Relaxed crystal structures

Li3TlP2 (I-42d), relaxed in r2SCAN:
{"group": "I-42d", "cell": {"a": 6.081, "c": 12.112}, "sites": [["Tl", "4a", 0, 0, 0], ["Li", "4b", 0, 0, 0.5], ["Li", "8c", 0, 0, 0.2502], ["P", "8d", 0.2557, 0.25, 0.125]]}

Na3AlP2 (I-42d), relaxed in r2SCAN:
{"group": "I-42d", "cell": {"a": 6.401, "c": 12.269}, "sites": [["Al", "4a", 0, 0, 0], ["Na", "4b", 0, 0, 0.5], ["Na", "8c", 0, 0, 0.2701], ["P", "8d", 0.191, 0.25, 0.125]]}

Na3InP2 (I-42d), relaxed in r2SCAN:
{"group": "I-42d", "cell": {"a": 6.587, "c": 12.767}, "sites": [["In", "4a", 0, 0, 0], ["Na", "4b", 0, 0, 0.5], ["Na", "8c", 0, 0, 0.2622], ["P", "8d", 0.2134, 0.25, 0.125]]}

Na3GaP2 (I-42d), relaxed in r2SCAN:
{"group": "I-42d", "cell": {"a": 6.416, "c": 12.316}, "sites": [["Ga", "4a", 0, 0, 0], ["Na", "4b", 0, 0, 0.5], ["Na", "8c", 0, 0, 0.2677], ["P", "8d", 0.1962, 0.25, 0.125]]}
